Relaxed surfaces of Y2CrSbO7 (Imma)

Miller indices refer to the conventional cell with roughly a = 7.2 Å, b = 7.2 Å, c = 10.2 Å. A slab's termination, or an adsorbate's site, needn't be the most stable one. Unless it was free, the lattice is the bulk crystal's, which may come from another functional.

A (101) slab (4 Cr, 28 O, 4 Sb and 8 Y atoms, net moment 12 μB), relaxed in r2SCAN+U with the first 22 atoms held:
44
Lattice="7.2 0 0 -3.5465 6.266 0 0 0 27.0315" pbc="T T F"
O 5.395 1.377 10.147
O -0.261 4.025 10.147
O 3.958 3.989 10.133
Cr 0.02 2.088 10.604
Sb 3.62 2.088 10.604
Sb -1.753 5.221 10.604
Y 1.847 5.221 10.604
O 0.3 0.15 11.06
O 3.281 0.186 11.075
O 1.845 2.798 11.06
O 3.933 2.23 12.539
O -1.723 4.878 12.539
O -0.242 2.24 12.59
O 1.825 5.233 12.787
Y 0 0 13.536
Y 3.6 0 13.536
Cr -1.773 3.133 13.536
Y 1.827 3.133 13.536
O 1.828 1.033 14.286
O 5.377 1.388 14.534
O -0.279 4.036 14.534
O 3.895 4.026 14.483
O 1.876 2.962 6.816
O 3.489 0.131 6.89
O -1.77 3.146 6.984
Y 0.069 4.174 7.612
Cr 1.947 1.173 7.702
Y 3.584 3.982 7.68
Y 5.283 1.121 7.784
O 1.983 5.277 8.44
O 0.291 1.805 8.566
O 3.339 1.96 8.695
O -1.839 5.637 8.658
O 0.171 6.197 15.717
O 1.855 3.423 16.003
O 3.415 6.099 16.007
Cr 3.735 4.12 16.341
Sb 5.336 0.92 16.485
Y 1.776 1.062 16.458
Sb 0.107 4.302 16.485
O 3.939 2.223 16.97
O -0.29 2.269 16.973
O -1.714 4.878 16.97
O 1.325 5.524 17.705

A (101) slab with OH added as an adsorbate (4 Cr, 1 H, 29 O, 4 Sb and 8 Y atoms, net moment 11 μB), relaxed in r2SCAN+U with the first 11 atoms held:
46
Lattice="7.2 0 0 -3.5465 6.266 0 0 0 27.0315" pbc="T T F"
O 1.325 5.524 6.821
O 3.939 2.223 7.556
O -0.29 2.269 7.553
O -1.714 4.878 7.556
Sb 5.336 0.92 8.041
Sb 0.107 4.302 8.042
Y 1.776 1.062 8.068
Cr 3.735 4.12 8.185
O 1.855 3.423 8.523
O 3.415 6.099 8.519
O 0.171 6.197 8.81
O 5.441 1.383 9.981
O -0.245 3.993 9.986
O 3.93 4.017 10.04
O 1.742 1.077 10.217
Y 3.536 0.004 11.031
Y 7.142 0.059 10.996
Cr -1.742 3.115 10.976
Y 1.752 3.146 10.986
O 1.805 5.235 11.735
O 3.934 2.218 11.968
O -0.266 2.258 11.969
O -1.708 4.863 12.008
O 0.288 0.163 13.426
O 1.825 2.784 13.439
O 3.288 0.18 13.499
Cr 0.032 2.074 13.926
Sb 3.61 2.101 13.899
Y 1.849 5.214 13.936
Sb -1.776 5.23 13.954
O 5.394 1.421 14.403
O -0.283 4.002 14.44
O 3.918 4.002 14.37
O 0.378 1.772 15.849
O 3.282 1.999 15.836
O -1.86 5.594 15.865
O 1.858 5.242 16.087
Y 5.382 1.107 16.782
Y -0.025 4.224 16.822
Cr 1.863 1.232 16.937
Y 3.62 4.146 16.905
O -1.763 3.135 17.515
O 3.283 0.197 17.613
O 1.853 2.853 17.758
O 0.15 0.142 17.945
H 0.275 0.253 18.893

A (101) slab with O added as an adsorbate (4 Cr, 29 O, 4 Sb and 8 Y atoms, net moment 10 μB), relaxed in r2SCAN+U with the first 11 atoms held:
45
Lattice="7.2 0 0 -3.5465 6.266 0 0 0 27.0315" pbc="T T F"
O 1.325 5.524 6.821
O 3.939 2.223 7.556
O -0.29 2.269 7.553
O -1.714 4.878 7.556
Sb 5.336 0.92 8.041
Sb 0.107 4.302 8.042
Y 1.776 1.062 8.068
Cr 3.735 4.12 8.185
O 1.855 3.423 8.523
O 3.415 6.099 8.519
O 0.171 6.197 8.81
O 5.43 1.378 9.986
O -0.246 3.99 9.981
O 3.925 4.012 10.041
O 1.751 1.079 10.216
Y 3.558 0.037 11.034
Y 7.155 0.047 10.981
Cr -1.744 3.115 10.977
Y 1.76 3.148 10.989
O 1.812 5.236 11.74
O -0.251 2.247 11.936
O 3.943 2.233 12.009
O -1.711 4.869 11.989
O 0.293 0.158 13.418
O 1.83 2.792 13.444
O 3.291 0.181 13.486
Cr 0.027 2.076 13.866
Sb -1.765 5.231 13.928
Y 1.852 5.219 13.93
Sb 3.601 2.094 13.963
O 5.413 1.395 14.368
O -0.275 3.995 14.369
O 3.925 4.016 14.397
O 0.342 1.871 15.815
O -1.807 5.581 15.844
O 3.316 1.962 15.887
O 1.824 5.228 16.129
Y 5.563 1.118 16.724
Y 0.072 3.972 16.71
Y 3.74 4.261 16.894
Cr 1.704 1.088 17.134
O -1.738 3.127 17.5
O 0.229 0.196 17.778
O 2.97 0.263 17.784
O 1.679 2.716 17.798

A (101) slab with O added as an adsorbate (4 Cr, 29 O, 4 Sb and 8 Y atoms, net moment 10 μB), relaxed in r2SCAN+U with the first 11 atoms held:
45
Lattice="7.2 0 0 -3.5465 6.266 0 0 0 27.0315" pbc="T T F"
O 1.325 5.524 6.821
O 3.939 2.223 7.556
O -0.29 2.269 7.553
O -1.714 4.878 7.556
Sb 5.336 0.92 8.041
Sb 0.107 4.302 8.042
Y 1.776 1.062 8.068
Cr 3.735 4.12 8.185
O 1.855 3.423 8.523
O 3.415 6.099 8.519
O 0.171 6.197 8.81
O 5.431 1.382 9.982
O -0.248 3.995 9.985
O 3.919 4.015 10.044
O 1.75 1.076 10.217
Y 3.539 0.022 11.033
Y 7.145 0.054 10.99
Cr -1.75 3.12 10.977
Y 1.756 3.152 10.985
O 1.798 5.247 11.744
O -0.258 2.249 11.935
O 3.936 2.23 11.995
O -1.726 4.87 12.011
O 0.279 0.163 13.438
O 1.824 2.809 13.429
O 3.269 0.191 13.491
Cr 0.022 2.089 13.864
Sb 3.594 2.097 13.936
Y 1.837 5.223 13.933
Sb -1.781 5.241 13.96
O 5.403 1.407 14.367
O -0.283 4.007 14.374
O 3.919 4.006 14.404
O 0.356 1.902 15.802
O 3.274 1.955 15.854
O -1.814 5.574 15.881
O 1.817 5.237 16.13
Y 5.598 1.117 16.714
Y 0.041 3.992 16.724
Y 3.61 4.078 16.902
Cr 1.707 1.101 17.112
O 5.424 3.117 17.497
O 0.25 0.312 17.783
O 3.014 0.387 17.794
O 1.727 2.824 17.762

A (101) slab with O2H added as an adsorbate (4 Cr, 1 H, 30 O, 4 Sb and 8 Y atoms, net moment 11 μB), relaxed in r2SCAN+U with the first 11 atoms held:
47
Lattice="7.2 0 0 -3.5465 6.266 0 0 0 27.0315" pbc="T T F"
O 1.325 5.524 6.821
O 3.939 2.223 7.556
O -0.29 2.269 7.553
O -1.714 4.878 7.556
Sb 5.336 0.92 8.041
Sb 0.107 4.302 8.042
Y 1.776 1.062 8.068
Cr 3.735 4.12 8.185
O 1.855 3.423 8.523
O 3.415 6.099 8.519
O 0.171 6.197 8.81
O 5.447 1.385 9.979
O -0.245 3.993 9.988
O 3.935 4.019 10.04
O 1.741 1.074 10.216
Y 7.143 0.055 10.995
Cr -1.74 3.116 10.978
Y 1.75 3.141 10.982
Y -0.019 6.256 11.029
O 1.804 5.231 11.722
O -0.265 2.249 11.977
O 3.926 2.214 11.951
O -1.71 4.862 12.024
O 0.291 0.162 13.442
O 1.824 2.785 13.44
O 3.286 0.178 13.503
Cr 0.024 2.067 13.935
Sb 3.616 2.104 13.876
Y 1.853 5.205 13.922
Sb -1.777 5.238 13.98
O 5.395 1.408 14.376
O -0.3 3.991 14.445
O 3.926 4 14.363
O 3.29 2.001 15.802
O 0.364 1.79 15.926
O -1.884 5.612 15.91
O 1.832 5.182 16.051
Y 5.314 1.06 16.748
Y 0.038 4.046 16.783
Y 3.629 4.134 16.92
Cr 1.97 1.228 16.961
O 5.447 3.087 17.518
O 3.326 0.216 17.594
O 1.901 2.848 17.775
O 3.215 6.092 18.121
O 0.79 0.497 18.516
H 0.483 1.271 19.016

A (101) slab with O2H added as an adsorbate (4 Cr, 1 H, 30 O, 4 Sb and 8 Y atoms, net moment 11 μB), relaxed in r2SCAN+U with the first 11 atoms held:
47
Lattice="7.2 0 0 -3.5465 6.266 0 0 0 27.0315" pbc="T T F"
O 1.325 5.524 6.821
O 3.939 2.223 7.556
O -0.29 2.269 7.553
O -1.714 4.878 7.556
Sb 5.336 0.92 8.041
Sb 0.107 4.302 8.042
Y 1.776 1.062 8.068
Cr 3.735 4.12 8.185
O 1.855 3.423 8.523
O 3.415 6.099 8.519
O 0.171 6.197 8.81
O 5.44 1.381 9.981
O -0.244 3.993 9.987
O 3.93 4.018 10.041
O 1.745 1.076 10.218
Y 3.54 0.003 11.032
Y 7.146 0.049 10.991
Cr -1.742 3.114 10.973
Y 1.75 3.144 10.99
O 1.807 5.233 11.744
O -0.265 2.246 11.961
O 3.934 2.223 11.966
O -1.712 4.865 12.006
O 0.285 0.156 13.43
O 1.824 2.777 13.444
O 3.291 0.182 13.491
Cr 0.019 2.064 13.906
Sb 3.612 2.107 13.897
Y 1.866 5.233 13.945
Sb -1.767 5.229 13.953
O 5.388 1.414 14.408
O -0.276 3.986 14.398
O 3.918 4.007 14.374
O 3.289 1.976 15.833
O 0.354 1.809 15.859
O -1.819 5.603 15.858
O 1.821 5.246 16.119
Y 0.051 3.965 16.735
Y 5.178 1.077 16.826
Cr 1.854 1.262 16.935
Y 3.674 4.259 16.976
O 5.429 3.097 17.484
O 1.86 2.894 17.725
O 3.146 0.241 17.75
O 0.241 0.308 17.853
H -1.867 5.777 18.801
O -2.842 5.607 18.861

A (101) slab with O2H added as an adsorbate (4 Cr, 1 H, 30 O, 4 Sb and 8 Y atoms, net moment 11 μB), relaxed in r2SCAN+U with the first 11 atoms held:
47
Lattice="7.2 0 0 -3.5465 6.266 0 0 0 27.0315" pbc="T T F"
O 1.325 5.524 6.821
O 3.939 2.223 7.556
O -0.29 2.269 7.553
O -1.714 4.878 7.556
Sb 5.336 0.92 8.041
Sb 0.107 4.302 8.042
Y 1.776 1.062 8.068
Cr 3.735 4.12 8.185
O 1.855 3.423 8.523
O 3.415 6.099 8.519
O 0.171 6.197 8.81
O 5.437 1.382 9.982
O -0.246 3.993 9.986
O 3.924 4.02 10.042
O 1.745 1.075 10.219
Y 3.534 0.013 11.031
Y 7.14 0.054 10.994
Cr -1.749 3.121 10.974
Y 1.74 3.149 10.991
O 1.794 5.242 11.745
O 3.925 2.233 11.969
O -0.268 2.253 11.96
O -1.719 4.87 12.008
O 0.273 0.16 13.43
O 3.27 0.196 13.488
O 1.816 2.794 13.454
Cr 0.007 2.071 13.909
Sb 3.6 2.113 13.899
Y 1.855 5.236 13.944
Sb -1.777 5.239 13.954
O 5.376 1.412 14.398
O -0.288 3.997 14.399
O 3.924 4.006 14.382
O 3.287 1.971 15.837
O 0.32 1.823 15.871
O -1.828 5.628 15.855
O 1.822 5.248 16.114
Y 0.046 3.966 16.739
Y 5.215 1.096 16.798
Cr 1.855 1.253 16.943
Y 3.657 4.246 16.969
O 5.41 3.117 17.485
O 1.838 2.908 17.71
O 3.138 0.267 17.76
O 0.228 0.325 17.859
O -2.918 5.601 18.873
H -1.944 5.755 18.873

A (101) slab (4 Cr, 28 O, 4 Sb and 8 Y atoms, net moment 12 μB), relaxed in r2SCAN+U with the first 11 atoms held:
44
Lattice="7.2 0 0 -3.5465 6.266 0 0 0 27.0315" pbc="T T F"
O 1.325 5.524 6.821
O 3.939 2.223 7.556
O -0.29 2.269 7.553
O -1.714 4.878 7.556
Sb 5.336 0.92 8.041
Sb 0.107 4.302 8.042
Y 1.776 1.062 8.068
Cr 3.735 4.12 8.185
O 1.855 3.423 8.523
O 3.415 6.099 8.519
O 0.171 6.197 8.81
O 5.451 1.388 9.977
O -0.248 3.998 9.991
O 3.933 4.031 10.04
O 1.735 1.067 10.22
Y 7.127 0.071 11.016
Cr -1.747 3.12 10.972
Y 1.734 3.144 10.983
Y -0.042 6.233 11.025
O 1.787 5.237 11.747
O 3.897 2.215 11.908
O -0.27 2.262 11.982
O -1.722 4.853 12.04
O 0.282 0.166 13.455
O 3.258 0.188 13.497
O 1.812 2.796 13.466
Sb 3.607 2.105 13.817
Cr 0.001 2.077 13.971
Sb -1.786 5.238 13.999
Y 1.833 5.211 13.952
O 5.368 1.41 14.336
O 3.932 3.975 14.355
O -0.284 4.031 14.489
O 3.304 1.96 15.762
O -1.929 5.629 15.921
O 0.256 1.792 15.969
O 1.973 5.279 16.098
Y 5.244 1.129 16.706
Cr 1.935 1.18 16.814
Y 3.563 3.959 16.829
Y 0.052 4.157 16.929
O 5.406 3.136 17.546
O 3.465 0.137 17.611
O 1.858 2.953 17.707

A (101) slab with OH added as an adsorbate (4 Cr, 1 H, 29 O, 4 Sb and 8 Y atoms, net moment 11 μB), relaxed in r2SCAN+U with the first 14 atoms held:
46
Lattice="7.2 0 0 -3.5465 6.266 0 0 0 27.0315" pbc="T T F"
O 1.876 2.962 6.821
O 3.489 0.131 6.896
O -1.77 3.146 6.989
Y 0.069 4.174 7.618
Cr 1.947 1.173 7.708
Y 3.584 3.982 7.685
Y 5.283 1.121 7.789
O 1.983 5.277 8.445
O 0.291 1.805 8.572
O 3.339 1.96 8.7
O -1.839 5.637 8.663
O 3.958 3.989 10.138
O 5.395 1.377 10.152
O -0.261 4.025 10.152
Cr 0.025 2.067 10.572
Sb -1.762 5.238 10.569
Y 1.858 5.206 10.588
Sb 3.64 2.106 10.675
O 3.285 0.197 11.034
O 1.845 2.782 11.043
O 0.299 0.16 11.09
O -0.24 2.259 12.544
O -1.722 4.871 12.526
O 3.932 2.233 12.596
O 1.833 5.223 12.795
Y -0.037 0.071 13.531
Y -0.014 6.24 13.47
Cr -1.722 3.12 13.585
Y 1.75 3.133 13.558
O 1.766 1.066 14.349
O 5.533 1.397 14.535
O -0.208 3.954 14.526
O 4.053 3.972 14.599
O 0.28 6.154 15.605
O 1.898 3.485 16.003
O 3.402 6.063 16.041
Sb 5.367 0.922 16.466
Y 1.83 1.048 16.513
Cr 3.754 4.132 16.489
Sb 0.141 4.304 16.477
O 3.951 2.167 16.882
O -1.647 4.925 16.886
O -0.247 2.276 16.967
O 1.142 5.641 17.762
O 3.327 4.334 18.209
H 2.484 4.858 18.278

A (101) slab with O added as an adsorbate (4 Cr, 29 O, 4 Sb and 8 Y atoms, net moment 12 μB), relaxed in r2SCAN+U with the first 14 atoms held:
45
Lattice="7.2 0 0 -3.5465 6.266 0 0 0 27.0315" pbc="T T F"
O 1.876 2.962 6.821
O 3.489 0.131 6.896
O -1.77 3.146 6.989
Y 0.069 4.174 7.618
Cr 1.947 1.173 7.708
Y 3.584 3.982 7.685
Y 5.283 1.121 7.789
O 1.983 5.277 8.445
O 0.291 1.805 8.572
O 3.339 1.96 8.7
O -1.839 5.637 8.663
O 3.958 3.989 10.138
O 5.395 1.377 10.152
O -0.261 4.025 10.152
Cr 0.024 2.067 10.572
Sb -1.759 5.243 10.57
Y 1.851 5.208 10.591
Sb 3.637 2.1 10.673
O 1.842 2.775 11.042
O 0.296 0.16 11.093
O 3.294 0.191 11.06
O -1.71 4.882 12.519
O 3.927 2.228 12.592
O -0.236 2.256 12.556
O 1.818 5.227 12.8
Y 7.166 0.05 13.526
Cr -1.735 3.137 13.532
Y 0.014 6.239 13.548
Y 1.765 3.132 13.552
O 1.777 1.043 14.371
O 5.465 1.423 14.543
O -0.263 4.012 14.519
O 3.937 4.074 14.451
O 0.318 6.137 15.806
O 1.843 3.437 15.92
O 3.358 6.113 16.082
Cr 3.687 4.157 16.296
Y 1.83 1.045 16.52
Sb 5.387 1.061 16.494
Sb 0.076 4.226 16.472
O 3.922 2.302 16.865
O -1.723 4.896 16.894
O -0.25 2.288 16.993
O 1.262 4.913 18.013
O 4.812 0.077 18.205

A (101) slab with O added as an adsorbate (4 Cr, 29 O, 4 Sb and 8 Y atoms, net moment 10 μB), relaxed in r2SCAN+U with the first 14 atoms held:
45
Lattice="7.2 0 0 -3.5465 6.266 0 0 0 27.0315" pbc="T T F"
O 1.876 2.962 6.821
O 3.489 0.131 6.896
O -1.77 3.146 6.989
Y 0.069 4.174 7.618
Cr 1.947 1.173 7.708
Y 3.584 3.982 7.685
Y 5.283 1.121 7.789
O 1.983 5.277 8.445
O 0.291 1.805 8.572
O 3.339 1.96 8.7
O -1.839 5.637 8.663
O 3.958 3.989 10.138
O 5.395 1.377 10.152
O -0.261 4.025 10.152
Cr 0.025 2.068 10.574
Sb -1.763 5.237 10.569
Y 1.857 5.204 10.586
Sb 3.641 2.106 10.675
O 3.283 0.197 11.033
O 1.847 2.783 11.046
O 0.299 0.16 11.089
O -0.239 2.258 12.547
O -1.724 4.871 12.529
O 3.936 2.231 12.597
O 1.831 5.23 12.791
Y -0.04 0.083 13.52
Y -0.02 6.233 13.463
Cr -1.717 3.119 13.589
Y 1.782 3.145 13.565
O 1.762 1.073 14.339
O 5.538 1.393 14.547
O -0.195 3.955 14.534
O 4.019 3.973 14.621
O 0.25 6.172 15.598
O 1.906 3.481 16.007
O 3.41 6.058 16.035
Sb 5.36 0.908 16.473
Y 1.823 1.052 16.492
Cr 3.747 4.142 16.545
Sb 0.15 4.313 16.482
O 3.957 2.188 16.882
O -1.663 4.909 16.878
O -0.247 2.277 16.974
O 1.108 5.661 17.75
O 3.298 4.367 18.035

A (101) slab with O2H added as an adsorbate (4 Cr, 1 H, 30 O, 4 Sb and 8 Y atoms, net moment 11 μB), relaxed in r2SCAN+U with the first 14 atoms held:
47
Lattice="7.2 0 0 -3.5465 6.266 0 0 0 27.0315" pbc="T T F"
O 1.876 2.962 6.821
O 3.489 0.131 6.896
O -1.77 3.146 6.989
Y 0.069 4.174 7.618
Cr 1.947 1.173 7.708
Y 3.584 3.982 7.685
Y 5.283 1.121 7.789
O 1.983 5.277 8.445
O 0.291 1.805 8.572
O 3.339 1.96 8.7
O -1.839 5.637 8.663
O 3.958 3.989 10.138
O 5.395 1.377 10.152
O -0.261 4.025 10.152
Cr 0.024 2.069 10.577
Sb -1.763 5.238 10.568
Y 1.856 5.205 10.589
Sb 3.641 2.104 10.678
O 3.29 0.191 11.039
O 0.298 0.16 11.09
O 1.848 2.778 11.053
O -0.239 2.259 12.55
O -1.722 4.872 12.524
O 3.939 2.222 12.602
O 1.822 5.233 12.797
Y 7.147 0.083 13.522
Y -0.04 6.224 13.469
Cr -1.719 3.126 13.581
Y 1.786 3.148 13.572
O 1.739 1.08 14.344
O -0.201 3.979 14.541
O 5.533 1.424 14.579
O 3.99 4.017 14.555
O 0.226 6.214 15.618
O 1.89 3.47 16.03
O 3.395 6.07 16.051
Cr 3.725 4.148 16.44
Sb 5.35 0.907 16.488
Y 1.761 1.032 16.499
Sb 0.14 4.327 16.49
O -1.66 4.918 16.895
O 3.969 2.197 17.018
O -0.263 2.276 17.025
O 1.152 5.634 17.747
O 3.414 4.442 18.313
H 4.107 2.761 18.557
O 3.902 3.526 19.181

A (101) slab with O2H added as an adsorbate (4 Cr, 1 H, 30 O, 4 Sb and 8 Y atoms, net moment 11 μB), relaxed in r2SCAN+U with the first 14 atoms held:
47
Lattice="7.2 0 0 -3.5465 6.266 0 0 0 27.0315" pbc="T T F"
O 1.876 2.962 6.821
O 3.489 0.131 6.896
O -1.77 3.146 6.989
Y 0.069 4.174 7.618
Cr 1.947 1.173 7.708
Y 3.584 3.982 7.685
Y 5.283 1.121 7.789
O 1.983 5.277 8.445
O 0.291 1.805 8.572
O 3.339 1.96 8.7
O -1.839 5.637 8.663
O 3.958 3.989 10.138
O 5.395 1.377 10.152
O -0.261 4.025 10.152
Cr 0.024 2.068 10.573
Sb -1.762 5.238 10.57
Y 1.862 5.207 10.589
Sb 3.641 2.104 10.677
O 3.293 0.191 11.038
O 0.299 0.161 11.089
O 1.845 2.775 11.051
O -0.247 2.257 12.543
O -1.722 4.87 12.528
O 3.936 2.231 12.6
O 1.831 5.225 12.797
Y 7.149 0.082 13.536
Y -0.025 6.235 13.465
Cr -1.716 3.121 13.586
Y 1.76 3.142 13.563
O 1.75 1.079 14.34
O -0.203 3.956 14.537
O 5.535 1.412 14.559
O 4.026 3.984 14.588
O 0.249 6.173 15.599
O 1.897 3.487 16.018
O 3.387 6.056 16.032
Sb 5.349 0.907 16.484
Y 1.806 1.05 16.495
Cr 3.757 4.117 16.454
Sb 0.145 4.319 16.489
O 3.94 2.184 16.892
O -1.666 4.912 16.87
O -0.244 2.269 17.017
O 1.122 5.649 17.761
O 3.38 4.398 18.259
O 4.298 3.794 19.136
H 3.998 4.174 19.975

A (101) slab with O2H added as an adsorbate (4 Cr, 1 H, 30 O, 4 Sb and 8 Y atoms, net moment 11 μB), relaxed in r2SCAN+U with the first 14 atoms held:
47
Lattice="7.2 0 0 -3.5465 6.266 0 0 0 27.0315" pbc="T T F"
O 1.876 2.962 6.821
O 3.489 0.131 6.896
O -1.77 3.146 6.989
Y 0.069 4.174 7.618
Cr 1.947 1.173 7.708
Y 3.584 3.982 7.685
Y 5.283 1.121 7.789
O 1.983 5.277 8.445
O 0.291 1.805 8.572
O 3.339 1.96 8.7
O -1.839 5.637 8.663
O 3.958 3.989 10.138
O 5.395 1.377 10.152
O -0.261 4.025 10.152
Cr 0.023 2.071 10.578
Sb -1.762 5.238 10.569
Y 1.859 5.205 10.592
Sb 3.64 2.103 10.677
O 3.292 0.191 11.038
O 1.846 2.777 11.049
O 0.301 0.161 11.095
O -0.242 2.27 12.54
O -1.719 4.868 12.524
O 3.936 2.223 12.6
O 1.822 5.229 12.794
Y 7.162 0.052 13.544
Y -0.031 6.228 13.469
Cr -1.716 3.111 13.574
Y 1.778 3.147 13.579
O 1.752 1.078 14.368
O 5.54 1.408 14.549
O -0.217 3.962 14.54
O 3.957 4.044 14.537
O 0.279 6.162 15.606
O 1.9 3.503 16.014
O 3.392 6.07 16.054
Cr 3.8 4.149 16.441
Sb 5.357 0.931 16.469
Y 1.804 1.068 16.53
Sb 0.15 4.315 16.487
O 3.95 2.202 16.867
O -1.671 4.911 16.864
O -0.247 2.292 17.006
O 1.041 5.7 17.802
O 3.272 4.245 18.197
O 3.339 5.486 18.835
H 2.357 5.644 18.898

A (101) slab (4 Cr, 28 O, 4 Sb and 8 Y atoms, net moment 12 μB), relaxed in r2SCAN+U with the first 14 atoms held:
44
Lattice="7.2 0 0 -3.5465 6.266 0 0 0 27.0315" pbc="T T F"
O 1.876 2.962 6.821
O 3.489 0.131 6.896
O -1.77 3.146 6.989
Y 0.069 4.174 7.618
Cr 1.947 1.173 7.708
Y 3.584 3.982 7.685
Y 5.283 1.121 7.789
O 1.983 5.277 8.445
O 0.291 1.805 8.572
O 3.339 1.96 8.7
O -1.839 5.637 8.663
O 3.958 3.989 10.138
O 5.395 1.377 10.152
O -0.261 4.025 10.152
Cr 0.024 2.067 10.572
Sb -1.762 5.239 10.57
Y 1.851 5.208 10.587
Sb 3.64 2.106 10.674
O 3.28 0.2 11.037
O 1.846 2.785 11.049
O 0.296 0.158 11.093
O -1.708 4.871 12.523
O 3.943 2.223 12.592
O -0.239 2.258 12.554
O 1.809 5.239 12.793
Y 7.15 0.074 13.522
Y -0.02 6.25 13.492
Cr -1.716 3.12 13.57
Y 1.752 3.146 13.555
O 1.752 1.075 14.333
O 3.953 4.028 14.49
O 5.504 1.398 14.567
O -0.217 3.975 14.557
O 0.215 6.191 15.666
O 1.89 3.442 16.029
O 3.429 6.084 16.064
Cr 3.772 4.115 16.34
Sb 5.36 0.914 16.503
Y 1.789 1.062 16.492
Sb 0.143 4.309 16.51
O 3.966 2.214 16.971
O -0.252 2.275 17.008
O -1.677 4.884 16.967
O 1.278 5.558 17.736
